Relaxed structures from a DFT study of these cases:
- tetrakis(dimethylamido)hafnium adsorbed on a full inhibitor layer of trichloro(propyl)silane (bound by Si(nPr)Cl3 → SiC3H7* + 3 Cl*; 1.3 per nm²) on bare W(110)
- the reaction Hf(NMe2)4 → Hf(NMe2)3* + NMe2* (Hf(NMe2)4 = tetrakis(dimethylamido)hafnium) at a full inhibitor layer of trichloro(propyl)silane (bound by Si(nPr)Cl3 → SiC3H7* + 3 Cl*; 1.3 per nm²) on bare W(110)
- the reaction [Cl]* + Hf(NMe2)4 → NMe2* + [Cl]Hf(NMe2)3 (Hf(NMe2)4 = tetrakis(dimethylamido)hafnium) at a full inhibitor layer of trichloro(propyl)silane (bound by Si(nPr)Cl3 → SiC3H7* + 3 Cl*; 1.3 per nm²) on bare W(110)
- the reaction Hf(NMe2)4 → C8H23HfN4* + H* (by C-H scission; Hf(NMe2)4 = tetrakis(dimethylamido)hafnium) at a full inhibitor layer of trichloro(propyl)silane (bound by Si(nPr)Cl3 → SiC3H7* + 3 Cl*; 1.3 per nm²) on bare W(110)
- tetrakis(dimethylamido)hafnium adsorbed on a full inhibitor layer of trichloro(propyl)silane (bound by Si(nPr)Cl3 → SiC3H7* + 3 Cl*; 1.3 per nm²), less one molecule per cell, on bare W(110)
- the reaction Hf(NMe2)4 → C8H23HfN4* + H* (by C-H scission; Hf(NMe2)4 = tetrakis(dimethylamido)hafnium) at a full inhibitor layer of trichloro(propyl)silane (bound by Si(nPr)Cl3 → SiC3H7* + 3 Cl*; 1.3 per nm²), less one molecule per cell, on bare W(110)

They can include metastable forms and reference structures, such as a clean host or a free molecule. Learned potentials proposed many of the starting structures, and made any amorphous part.

A slab (C8Cl5H20NSi2W84), relaxed in r2SCAN+rVV10 with the first 42 atoms held:
120
Lattice="12.9382 0 0 -5.9863 11.47 0 0 0 27.5" pbc="T T F"
W 3.862 0.273 6
W 11.586 0.819 6
W 6.373 1.365 6
W 1.159 1.912 6
W 8.883 2.458 6
W 3.669 3.004 6
W -1.545 3.55 6
W 6.179 4.096 6
W 0.965 4.643 6
W 8.69 5.189 6
W 3.476 5.735 6
W -1.738 6.281 6
W 5.986 6.827 6
W 0.772 7.374 6
W 8.497 7.92 6
W 3.283 8.466 6
W -1.931 9.012 6
W 5.793 9.558 6
W 0.579 10.104 6
W -4.635 10.651 6
W 3.09 11.197 6
W 0 0 8.235
W 7.724 0.546 8.235
W 2.51 1.092 8.235
W 10.235 1.639 8.235
W 5.021 2.185 8.235
W -0.193 2.731 8.235
W 7.531 3.277 8.235
W 2.317 3.823 8.235
W 10.042 4.37 8.235
W 4.828 4.916 8.235
W -0.386 5.462 8.235
W 7.338 6.008 8.235
W 2.124 6.554 8.235
W -3.09 7.101 8.235
W 4.635 7.647 8.235
W -0.579 8.193 8.235
W 7.145 8.739 8.235
W 1.931 9.285 8.235
W -3.283 9.832 8.235
W 4.441 10.378 8.235
W -0.772 10.924 8.235
W 11.567 0.83 10.438
W 6.199 4.09 10.431
W 0.759 7.374 10.419
W -1.923 8.999 10.45
W 3.084 11.195 10.449
W 3.856 0.256 10.473
W 6.377 1.372 10.475
W 1.163 1.919 10.51
W 8.872 2.452 10.463
W 3.66 2.993 10.487
W -1.545 3.553 10.47
W 0.957 4.633 10.499
W 8.678 5.18 10.473
W 3.476 5.736 10.455
W -1.735 6.282 10.466
W 6 6.845 10.512
W 8.502 7.926 10.504
W 3.287 8.471 10.485
W 5.789 9.548 10.502
W 0.589 10.111 10.475
W -4.641 10.644 10.474
W 12.871 0.047 12.598
W 10.268 1.556 12.557
W 4.993 2.156 12.579
W 10.045 4.299 12.607
W 4.89 4.884 12.617
W -0.383 5.55 12.645
W 2.062 6.589 12.607
W -3.123 7.1 12.615
W -0.63 8.175 12.624
W 1.932 9.326 12.588
W -0.728 10.986 12.64
W 7.697 0.547 12.713
W 2.469 1.077 12.746
W 7.614 3.245 12.718
W 2.388 3.923 12.735
W 7.327 5.901 12.654
W 4.571 7.561 12.733
W -3.22 9.851 12.689
W 4.46 10.349 12.669
W -0.185 2.718 12.758
W 7.189 8.802 12.873
Si 3.478 5.755 14.442
N 7.659 1.9 14.461
Si -4.712 10.706 14.465
Cl -1.28 4.26 14.578
Cl 8.189 7.106 14.618
Cl -1.424 9.599 14.579
Cl 1.615 2.621 14.654
Cl 5.26 8.937 14.658
H 5.536 1.916 14.818
H 9.781 1.882 14.805
C 6.494 1.883 15.363
C 8.829 1.916 15.358
H 2.211 8.261 15.623
H 12.056 0.811 15.796
H 6.471 0.962 15.959
H 8.812 1.044 16.022
H 6.517 2.751 16.032
H 8.855 2.832 15.961
C 3.336 5.78 16.328
H 1.193 6.072 16.32
C -4.664 10.597 16.358
H 7.746 9.665 16.594
H -3.618 10.435 16.641
H 3.367 4.734 16.652
H 4.233 6.262 16.734
C 2.104 7.988 16.678
C 12.191 0.547 16.85
C 2.067 6.474 16.844
H 1.302 1.192 16.994
H 1.187 8.45 17.048
H 5.596 11.129 17.043
C 0.72 0.283 17.164
H 2.949 8.422 17.221
H 11.798 1.365 17.458
H 1.934 6.229 17.904
H 0.827 0.051 18.229

A slab (C11Cl3H31HfN4SiW84), relaxed in r2SCAN+rVV10 with the first 42 atoms held:
135
Lattice="12.9382 0 0 -5.9863 11.47 0 0 0 27.5" pbc="T T F"
W 3.862 0.273 6
W 11.586 0.819 6
W 6.373 1.365 6
W 1.159 1.912 6
W 8.883 2.458 6
W 3.669 3.004 6
W -1.545 3.55 6
W 6.179 4.096 6
W 0.965 4.643 6
W 8.69 5.189 6
W 3.476 5.735 6
W -1.738 6.281 6
W 5.986 6.827 6
W 0.772 7.374 6
W 8.497 7.92 6
W 3.283 8.466 6
W -1.931 9.012 6
W 5.793 9.558 6
W 0.579 10.104 6
W -4.635 10.651 6
W 3.09 11.197 6
W 0 0 8.235
W 7.724 0.546 8.235
W 2.51 1.092 8.235
W 10.235 1.639 8.235
W 5.021 2.185 8.235
W -0.193 2.731 8.235
W 7.531 3.277 8.235
W 2.317 3.823 8.235
W 10.042 4.37 8.235
W 4.828 4.916 8.235
W -0.386 5.462 8.235
W 7.338 6.008 8.235
W 2.124 6.554 8.235
W -3.09 7.101 8.235
W 4.635 7.647 8.235
W -0.579 8.193 8.235
W 7.145 8.739 8.235
W 1.931 9.285 8.235
W -3.283 9.832 8.235
W 4.441 10.378 8.235
W -0.772 10.924 8.235
W 6.194 4.09 10.445
W 0.759 7.39 10.416
W 3.855 0.265 10.466
W 11.576 0.795 10.48
W 6.377 1.366 10.473
W 1.167 1.926 10.486
W 8.883 2.432 10.477
W 3.663 3.011 10.496
W -1.547 3.536 10.476
W 0.962 4.649 10.473
W 8.698 5.192 10.463
W 3.461 5.729 10.47
W -1.739 6.29 10.469
W 5.977 6.814 10.488
W 8.498 7.926 10.479
W 3.29 8.484 10.495
W -1.936 9.021 10.473
W 5.787 9.545 10.482
W 0.593 10.116 10.474
W -4.634 10.666 10.466
W 3.103 11.214 10.487
W 5.017 2.139 12.582
W -0.182 2.751 12.594
W 7.505 3.279 12.584
W 10.069 4.421 12.607
W -0.372 5.457 12.608
W 2.06 6.589 12.608
W -0.558 8.198 12.615
W 7.121 8.706 12.61
W 1.934 9.317 12.602
W -0.764 10.948 12.595
W -5.972 11.457 12.579
W 2.492 1.07 12.712
W 10.229 1.639 12.746
W 4.885 4.861 12.7
W 7.393 6.079 12.652
W -3.109 7.07 12.663
W 4.609 7.6 12.688
W -3.282 9.87 12.668
W 7.714 0.584 12.81
W 2.377 3.854 12.787
W 4.466 10.344 12.82
Si 3.362 5.716 14.463
Cl 6.685 4.709 14.559
Cl -2.28 8.423 14.582
H -0.433 3.078 14.762
H 10.459 4.348 14.756
Cl 2.49 2.317 14.865
N 10.56 2.217 14.961
H -0.557 10.832 15.022
N 7.303 0.366 15.102
N 4.649 10.105 15.089
H -0.46 1.322 15.188
H 8.906 3.521 15.183
H 0.857 9.756 15.156
H 6.617 10.92 15.202
Hf 9.447 0.39 15.316
C -0.968 2.268 15.338
C 9.979 3.501 15.332
H 5.751 1.8 15.355
H 4.436 8.019 15.352
H 6.522 9.179 15.427
H 2.927 8.91 15.465
C 0.455 10.718 15.478
H 7.377 2.418 15.632
C 6.01 10.129 15.645
C 3.989 8.958 15.718
C 6.741 1.549 15.77
H -0.826 2.582 16.38
H 10.196 3.768 16.375
C 3.191 5.583 16.352
H 5.831 6.487 16.447
H 2.322 4.924 16.458
H 4.785 4.157 16.639
H 0.278 10.698 16.563
H 2.879 6.558 16.746
H 5.98 10.272 16.735
H 6.631 1.363 16.846
H 4.121 8.981 16.808
C 4.374 5.033 17.152
N 9.553 0.648 17.372
C 5.467 6.066 17.387
H 2.332 10.396 17.396
H 10.722 2.331 17.825
H 6.324 5.631 17.906
H 5.092 6.893 17.997
H 4.011 4.673 18.121
C 2.796 11.113 18.082
C 10.132 1.566 18.323
H 7.968 0.091 18.674
H 3.42 10.529 18.778
H 9.357 2.074 18.919
H 10.792 1.049 19.037

A slab (C11Cl3H31HfN4SiW84), relaxed in r2SCAN+rVV10 with the first 42 atoms held:
135
Lattice="12.9382 0 0 -5.9863 11.47 0 0 0 27.5" pbc="T T F"
W 3.862 0.273 6
W 11.586 0.819 6
W 6.373 1.365 6
W 1.159 1.912 6
W 8.883 2.458 6
W 3.669 3.004 6
W -1.545 3.55 6
W 6.179 4.096 6
W 0.965 4.643 6
W 8.69 5.189 6
W 3.476 5.735 6
W -1.738 6.281 6
W 5.986 6.827 6
W 0.772 7.374 6
W 8.497 7.92 6
W 3.283 8.466 6
W -1.931 9.012 6
W 5.793 9.558 6
W 0.579 10.104 6
W -4.635 10.651 6
W 3.09 11.197 6
W 0 0 8.235
W 7.724 0.546 8.235
W 2.51 1.092 8.235
W 10.235 1.639 8.235
W 5.021 2.185 8.235
W -0.193 2.731 8.235
W 7.531 3.277 8.235
W 2.317 3.823 8.235
W 10.042 4.37 8.235
W 4.828 4.916 8.235
W -0.386 5.462 8.235
W 7.338 6.008 8.235
W 2.124 6.554 8.235
W -3.09 7.101 8.235
W 4.635 7.647 8.235
W -0.579 8.193 8.235
W 7.145 8.739 8.235
W 1.931 9.285 8.235
W -3.283 9.832 8.235
W 4.441 10.378 8.235
W -0.772 10.924 8.235
W 6.196 4.089 10.443
W 0.759 7.39 10.417
W 3.856 0.264 10.467
W 11.576 0.796 10.48
W 6.378 1.365 10.474
W 1.167 1.926 10.486
W 8.882 2.433 10.48
W 3.664 3.009 10.495
W -1.547 3.536 10.477
W 0.962 4.649 10.474
W 8.698 5.193 10.464
W 3.461 5.729 10.468
W -1.739 6.29 10.471
W 5.978 6.815 10.485
W 8.497 7.926 10.48
W 3.29 8.484 10.494
W -1.936 9.021 10.472
W 5.787 9.547 10.481
W 0.593 10.116 10.474
W -4.634 10.667 10.466
W 3.102 11.215 10.487
W 5.02 2.139 12.583
W -0.182 2.752 12.596
W 7.505 3.283 12.588
W 10.065 4.422 12.608
W -0.374 5.458 12.608
W 2.058 6.59 12.61
W -0.559 8.198 12.616
W 7.121 8.706 12.607
W 1.934 9.316 12.603
W -0.762 10.949 12.595
W -5.969 11.458 12.578
W 2.494 1.071 12.714
W 10.231 1.642 12.748
W 4.895 4.856 12.681
W 7.389 6.077 12.658
W -3.111 7.071 12.665
W 4.608 7.6 12.68
W -3.281 9.871 12.667
W 7.718 0.58 12.813
W 2.376 3.853 12.788
W 4.468 10.344 12.817
Si 3.378 5.701 14.442
Cl 6.644 4.745 14.594
Cl -2.28 8.424 14.583
H -0.442 3.113 14.759
H 10.438 4.353 14.774
Cl 2.492 2.322 14.865
N 10.566 2.223 14.965
H -0.518 10.788 15.044
N 7.323 0.356 15.1
N 4.68 10.11 15.084
H -0.44 1.357 15.187
H 8.894 3.506 15.187
H 0.912 9.738 15.168
H 6.631 10.973 15.171
Hf 9.466 0.387 15.319
C -0.962 2.295 15.337
C 9.966 3.497 15.343
H 4.555 8.017 15.325
H 5.744 1.756 15.374
H 6.58 9.231 15.401
H 3.008 8.848 15.457
C 0.498 10.695 15.491
H 7.36 2.416 15.606
C 6.046 10.169 15.622
C 4.068 8.932 15.705
C 6.748 1.533 15.769
C 3.43 5.597 16.33
H -0.82 2.612 16.379
H 10.175 3.758 16.389
H 3.656 4.553 16.579
H 1.3 5.404 16.589
H 0.337 10.677 16.578
H 4.265 6.193 16.713
H 1.868 7.048 16.688
H 6.027 10.316 16.712
H 6.668 1.356 16.849
H 4.203 8.948 16.795
C 2.113 6.023 16.985
N 9.578 0.63 17.376
H 2.385 10.355 17.397
H 10.746 2.312 17.833
C 2.836 11.081 18.085
C 10.159 1.543 18.331
C 2.157 5.918 18.505
H 8 0.044 18.676
H 2.363 4.892 18.818
H 3.47 10.507 18.779
H 9.387 2.049 18.933
H 2.947 6.552 18.917
H 10.824 1.023 19.038
H 1.211 6.224 18.956

A slab (C11Cl3H31HfN4SiW84), relaxed in r2SCAN+rVV10 with the first 42 atoms held:
135
Lattice="12.9382 0 0 -5.9863 11.47 0 0 0 27.5" pbc="T T F"
W 3.862 0.273 6
W 11.586 0.819 6
W 6.373 1.365 6
W 1.159 1.912 6
W 8.883 2.458 6
W 3.669 3.004 6
W -1.545 3.55 6
W 6.179 4.096 6
W 0.965 4.643 6
W 8.69 5.189 6
W 3.476 5.735 6
W -1.738 6.281 6
W 5.986 6.827 6
W 0.772 7.374 6
W 8.497 7.92 6
W 3.283 8.466 6
W -1.931 9.012 6
W 5.793 9.558 6
W 0.579 10.104 6
W -4.635 10.651 6
W 3.09 11.197 6
W 0 0 8.235
W 7.724 0.546 8.235
W 2.51 1.092 8.235
W 10.235 1.639 8.235
W 5.021 2.185 8.235
W -0.193 2.731 8.235
W 7.531 3.277 8.235
W 2.317 3.823 8.235
W 10.042 4.37 8.235
W 4.828 4.916 8.235
W -0.386 5.462 8.235
W 7.338 6.008 8.235
W 2.124 6.554 8.235
W -3.09 7.101 8.235
W 4.635 7.647 8.235
W -0.579 8.193 8.235
W 7.145 8.739 8.235
W 1.931 9.285 8.235
W -3.283 9.832 8.235
W 4.441 10.378 8.235
W -0.772 10.924 8.235
W 0.757 7.391 10.417
W 3.859 0.262 10.453
W 11.575 0.799 10.493
W 6.381 1.37 10.47
W 1.158 1.92 10.489
W 8.881 2.434 10.495
W 3.669 3.007 10.491
W -1.556 3.527 10.474
W 6.198 4.085 10.454
W 0.965 4.641 10.473
W 8.693 5.189 10.468
W 3.469 5.732 10.464
W -1.736 6.289 10.471
W 5.975 6.814 10.484
W 8.498 7.925 10.471
W 3.291 8.485 10.494
W -1.94 9.014 10.474
W 5.788 9.549 10.479
W 0.592 10.112 10.465
W -4.637 10.663 10.467
W 3.102 11.217 10.498
W 5.007 2.139 12.595
W -0.141 2.709 12.635
W 7.503 3.261 12.636
W 10.077 4.409 12.609
W -0.359 5.457 12.604
W 7.385 6.073 12.642
W 2.055 6.595 12.6
W -0.56 8.237 12.616
W 7.134 8.697 12.593
W 1.929 9.308 12.605
W -0.796 10.952 12.575
W 6.942 11.419 12.596
W 2.517 1.064 12.684
W 2.385 3.887 12.744
W 4.878 4.848 12.711
W -3.13 7.071 12.691
W 4.602 7.594 12.698
W -3.284 9.865 12.675
W 7.666 0.539 12.786
W 10.278 1.651 12.812
W 4.451 10.331 12.789
H -2.051 5.716 13.714
C 9.448 3.173 14.476
Si 3.325 5.689 14.46
Cl 1.598 2.448 14.626
Cl 6.641 4.796 14.598
Cl -2.311 8.42 14.605
H 9.871 4.149 14.806
N 10.28 2.083 14.95
H 8.443 3.129 14.901
N 7.19 0.21 15.037
H 5.019 8.021 15.078
N 4.719 10.12 15.089
H 6.412 11.407 15.147
H 1.268 9.551 15.165
Hf 9.306 0.241 15.301
H -1.017 3.358 15.316
H 6.783 9.687 15.336
H -0.343 10.238 15.315
H 5.388 1.285 15.36
H 6.851 2.252 15.536
H 3.355 8.541 15.453
C 4.405 8.792 15.6
C 0.712 10.406 15.574
C 6.056 10.47 15.594
C 6.429 1.266 15.721
C 11.373 2.545 15.809
H -0.869 1.736 16.013
C 3.141 5.539 16.348
H 2.213 4.962 16.431
H 4.671 4.025 16.573
H 5.792 6.33 16.666
H 4.667 8.701 16.663
H 0.795 10.398 16.671
H 6.046 10.588 16.689
H 6.419 1.085 16.803
H 10.971 2.911 16.759
H 2.915 6.527 16.767
C 4.261 4.863 17.147
H 8.776 2.601 17.305
N 9.225 0.543 17.357
C 5.373 5.826 17.54
H 3.528 9.983 17.843
C 8.925 1.791 18.025
H 6.191 5.311 18.047
H 3.835 4.426 18.057
H 4.991 6.596 18.217
C 3.361 10.947 18.33
H 8.009 1.72 18.632
H 9.734 2.097 18.708
H 2.453 10.847 18.947
H 4.2 11.117 19.024
